Relaxed point defects in RuB2 (Pmmn)

Each is one defect in a periodic cell, named by the atoms that it adds and removes. Nearby atoms may have rearranged, and its site needn't be the most stable one. Unless it was free, the lattice is the bulk crystal's, which may come from another functional.

Be in place of one Ru atom (B48BeRu23), relaxed in r2SCAN:
72
Lattice="0 -9.2842 0 0 4.6421 8.0781 -8.6035 -4.6421 0" pbc="T T T"
Be -7.887 -12.766 0.592
Ru -7.887 -8.124 0.614
Ru -5.037 -8.124 0.607
Ru -2.133 -8.124 0.622
Ru -5.037 -3.482 0.622
Ru -2.133 -3.482 0.607
B -6.511 -11.368 1.472
B -6.455 -9.547 1.459
B -3.578 -9.531 1.466
B -6.455 -6.7 1.459
B -3.578 -6.717 1.466
B -0.658 -6.726 1.472
B -6.511 -4.879 1.472
B -3.592 -4.889 1.466
B -0.715 -4.905 1.459
B -3.592 -2.075 1.466
B -0.715 -2.058 1.459
B -0.658 -0.237 1.472
B -7.887 -11.872 2.488
B -7.887 -4.376 2.488
B -7.887 -9.035 2.573
B -5.023 -9.038 2.571
B -7.887 -7.212 2.573
B -5.023 -7.209 2.571
B -2.142 -7.213 2.568
B -5.028 -4.392 2.568
B -2.147 -4.396 2.571
B -5.028 -2.571 2.568
B -2.147 -2.567 2.571
B -2.142 0.25 2.568
Ru -6.461 -10.433 3.424
Ru -6.461 -5.815 3.424
Ru -3.585 -5.803 3.423
Ru -0.709 -5.79 3.424
Ru -3.585 -1.161 3.423
Ru -0.709 -1.173 3.424
Ru -7.887 -8.124 4.642
Ru -7.887 -3.482 4.64
Ru -5.024 -8.124 4.658
Ru -5.02 -3.482 4.663
Ru -2.146 -3.482 4.658
Ru -2.15 1.161 4.663
B -6.481 -9.524 5.528
B -6.481 -6.724 5.528
B -3.592 -6.715 5.505
B -6.468 -4.902 5.491
B -3.578 -4.891 5.505
B -0.689 -4.882 5.528
B -6.468 -2.061 5.491
B -3.578 -2.073 5.505
B -0.689 -2.081 5.528
B -0.701 -0.26 5.491
B -3.592 -0.249 5.505
B -0.701 2.581 5.491
B -5.034 -7.209 6.621
B -7.887 -4.392 6.595
B -5.021 -4.398 6.607
B -2.135 -4.396 6.621
B -7.887 -2.572 6.595
B -5.021 -2.566 6.607
B -2.135 -2.567 6.621
B -5.034 0.246 6.621
B -2.149 0.245 6.607
B -2.149 2.076 6.607
B -7.887 -8.972 6.698
B -7.887 -7.275 6.698
Ru -6.443 -5.788 7.474
Ru -3.585 -5.803 7.463
Ru -6.443 -1.175 7.474
Ru -3.585 -1.161 7.463
Ru -0.726 -1.146 7.474
Ru -0.726 3.467 7.474

Be in place of one B atom (B47BeRu24), relaxed in r2SCAN:
72
Lattice="0 -9.2842 0 0 4.6421 8.0781 -8.6035 -4.6421 0" pbc="T T T"
Ru -7.883 -12.753 0.604
Ru -7.883 -8.116 0.621
Ru -5.015 -8.126 0.616
Ru -2.156 -8.12 0.614
Ru -5.006 -3.478 0.614
Ru -2.147 -3.484 0.616
B -6.406 -4.901 1.438
B -0.756 -0.259 1.438
B -6.455 -11.364 1.469
B -6.448 -9.529 1.466
B -3.58 -9.535 1.465
B -6.445 -6.714 1.469
B -3.578 -6.711 1.463
B -0.708 -6.722 1.469
B -3.583 -4.893 1.465
B -0.715 -4.887 1.466
B -3.584 -2.068 1.463
B -0.717 -2.072 1.469
B -7.883 -11.789 2.579
B -7.883 -9.024 2.577
B -5.012 -9.033 2.572
B -7.883 -7.186 2.583
B -5.001 -7.219 2.571
B -2.146 -7.214 2.573
Be -7.883 -4.42 2.596
B -5.028 -4.393 2.578
B -2.15 -4.391 2.572
B -5.017 -2.571 2.573
B -2.162 -2.577 2.571
B -2.135 0.25 2.579
Ru -6.45 -10.433 3.427
Ru -6.404 -5.84 3.441
Ru -3.567 -5.803 3.419
Ru -0.712 -5.791 3.427
Ru -3.596 -1.161 3.419
Ru -0.759 -1.197 3.441
Ru -7.883 -8.121 4.656
Ru -5.011 -8.126 4.659
Ru -7.883 -3.455 4.678
Ru -5.012 -3.478 4.657
Ru -2.152 -3.484 4.659
Ru -2.151 1.164 4.657
B -6.448 -9.529 5.508
B -6.446 -6.713 5.51
B -3.582 -6.709 5.503
B -6.455 -4.883 5.502
B -3.584 -4.895 5.502
B -0.715 -4.887 5.508
B -6.445 -2.068 5.507
B -3.581 -2.067 5.503
B -0.717 -2.07 5.51
B -3.579 -0.253 5.502
B -0.708 -0.241 5.502
B -0.718 2.574 5.507
B -7.883 -9.036 6.616
B -7.883 -7.205 6.609
B -5.014 -7.211 6.614
B -7.883 -4.391 6.621
B -5.015 -4.39 6.611
B -2.154 -4.389 6.612
B -7.883 -2.557 6.626
B -5.011 -2.57 6.613
B -2.148 -2.569 6.614
B -5.009 0.253 6.612
B -2.148 0.253 6.611
B -2.151 2.072 6.613
Ru -6.451 -5.798 7.464
Ru -3.583 -5.8 7.46
Ru -6.444 -1.158 7.464
Ru -3.58 -1.158 7.46
Ru -0.712 -1.155 7.464
Ru -0.719 3.484 7.464
